Relaxed structures: CdBr2 on PdS2

In the stack, the two sheets are strained by up to about 3% to share a cell.

The stack (Br30Cd15Pd14S28), relaxed in r2SCAN+rVV10:
87
Lattice="12.0457 0 0 2.3611 17.2356 0 0 0 21.8022" pbc="T T F"
S 5.789 0.774 6.997
S 10.394 1.514 7.001
S 0.968 3.25 6.98
S 5.566 3.974 6.999
S 8.191 5.71 6.974
S 12.79 6.443 7.005
S 3.365 8.165 6.997
S 7.974 8.911 6.972
S 10.587 10.637 6.977
S 3.142 11.371 6.997
S 5.759 13.095 6.996
S 10.363 13.829 6.999
S 12.979 15.555 7
S 5.533 16.287 6.999
Pd 7.213 2.456 7.646
Pd 10.832 3.692 7.648
Pd 6.009 6.149 7.647
Pd 4.791 9.85 7.648
Pd 12.043 -0.001 7.663
Pd 3.607 1.226 7.652
Pd 2.394 4.923 7.661
Pd 9.614 7.389 7.65
Pd 1.184 8.617 7.658
Pd 8.405 11.081 7.651
Pd 12.011 12.311 7.656
Pd 3.578 13.543 7.666
Pd 7.186 14.772 7.659
Pd 10.797 16 7.659
S 8.865 0.943 8.294
S 1.421 1.688 8.295
S 4.043 3.397 8.296
S 8.647 4.135 8.271
S 11.26 5.873 8.299
S 3.827 6.604 8.317
S 6.448 8.334 8.258
S 11.043 9.078 8.294
S 1.624 10.794 8.298
S 6.222 11.529 8.305
S 8.845 13.259 8.304
S 13.434 13.99 8.314
S 4.02 15.722 8.314
S 8.611 16.45 8.315
Br 6.36 1.327 11.632
Br 10.387 1.324 11.648
Br 12.463 4.752 11.645
Br 2.472 8.218 11.634
Br 8.569 11.646 11.649
Br 4.541 11.66 11.646
Br 6.638 15.1 11.63
Br 10.651 15.11 11.627
Br 2.359 1.306 11.667
Br 4.422 4.78 11.657
Br 8.432 4.778 11.686
Br 6.489 8.211 11.696
Br 10.504 8.194 11.668
Br 12.572 11.665 11.652
Br 2.618 15.111 11.658
Cd 0.309 0.172 13.227
Cd 4.331 0.168 13.22
Cd 8.341 0.171 13.213
Cd 2.387 3.619 13.226
Cd 6.401 3.617 13.227
Cd 10.425 3.617 13.228
Cd 4.461 7.066 13.23
Cd 8.483 7.063 13.246
Cd 12.5 7.062 13.221
Cd 2.529 10.511 13.217
Cd 6.541 10.516 13.23
Cd 10.558 10.51 13.225
Cd 4.608 13.96 13.218
Cd 8.625 13.96 13.214
Cd 12.637 13.96 13.221
Br 0.361 2.468 14.799
Br 4.377 2.472 14.793
Br 8.389 2.463 14.791
Br 2.435 5.92 14.793
Br 6.45 5.912 14.807
Br 10.477 5.912 14.801
Br 4.509 9.365 14.798
Br 8.536 9.368 14.801
Br 12.547 9.366 14.791
Br 2.578 12.811 14.792
Br 6.594 12.813 14.788
Br 10.607 12.816 14.791
Br 4.66 16.254 14.795
Br 8.671 16.257 14.787
Br 12.682 16.258 14.791
